Relaxed surfaces of Sn2GeS3 (Pnma)

Miller indices refer to the conventional cell with roughly a = 10.9 Å, b = 3.8 Å, c = 13.3 Å. A slab's termination, or an adsorbate's site, needn't be the most stable one. Unless it was free, the lattice is the bulk crystal's, which may come from another functional.

A (100) slab (4 Ge, 12 S and 8 Sn atoms), relaxed in r2SCAN+rVV10:
24
Lattice="3.8385 0 0 0 13.3209 0 0 0 22.8081" pbc="T T F"
Sn 0.96 7.226 7.129
Sn 0.96 2.711 7.206
Ge 0.96 11.603 7.427
S 2.879 4.48 7.563
S 2.879 8.935 7.584
S 2.879 13.188 7.594
S 0.96 2.275 9.741
S 0.96 6.564 9.664
S 0.96 11.13 9.783
Ge 2.879 5.015 9.899
Sn 2.879 0.522 10.118
Sn 2.879 9.353 10.168
Sn 0.96 3.968 12.64
Sn 0.96 12.799 12.69
Ge 0.96 8.306 12.909
S 2.879 2.191 13.025
S 2.879 6.757 13.144
S 2.879 11.046 13.067
S 0.96 0.133 15.215
S 0.96 4.386 15.224
S 0.96 8.841 15.245
Ge 2.879 1.717 15.381
Sn 2.879 10.61 15.602
Sn 2.879 6.095 15.679

A (100) slab (8 Ge, 24 S and 16 Sn atoms), relaxed in r2SCAN+rVV10 with the first 24 atoms held:
48
Lattice="3.8385 0 0 0 13.3209 0 0 0 33.7964" pbc="T T F"
Sn 0.96 3.901 12.634
Sn 0.96 12.756 12.684
Ge 0.96 8.295 12.865
S 2.879 2.145 13.069
S 2.879 6.74 13.053
S 2.879 11.019 13.061
S 0.96 0.08 15.25
S 0.96 4.359 15.242
S 0.96 8.805 15.233
Ge 2.879 1.635 15.437
Sn 2.879 6.095 15.618
Sn 2.879 10.561 15.668
Sn 0.96 2.76 18.128
Sn 0.96 7.226 18.178
Ge 0.96 11.686 18.359
S 2.879 13.241 18.547
S 2.879 4.516 18.563
S 2.879 8.962 18.555
S 0.96 2.301 20.736
S 0.96 6.581 20.744
S 0.96 11.176 20.727
Ge 2.879 5.025 20.932
Sn 2.879 0.565 21.112
Sn 2.879 9.42 21.162
Sn 0.96 7.252 7.127
Sn 0.96 2.735 7.221
Ge 0.96 11.63 7.415
S 2.879 4.501 7.578
S 2.879 8.96 7.58
S 2.879 13.216 7.583
S 0.96 6.594 9.665
S 0.96 2.282 9.758
S 0.96 11.163 9.772
Ge 2.879 5.049 9.912
Sn 2.879 0.522 10.118
Sn 2.879 9.386 10.167
Sn 0.96 3.935 23.63
Sn 0.96 12.799 23.679
Ge 0.96 8.272 23.884
S 2.879 2.158 24.024
S 2.879 11.039 24.038
S 2.879 6.727 24.132
S 0.96 0.104 26.213
S 0.96 4.36 26.217
S 0.96 8.82 26.219
Ge 2.879 1.691 26.381
Sn 2.879 10.586 26.576
Sn 2.879 6.069 26.67
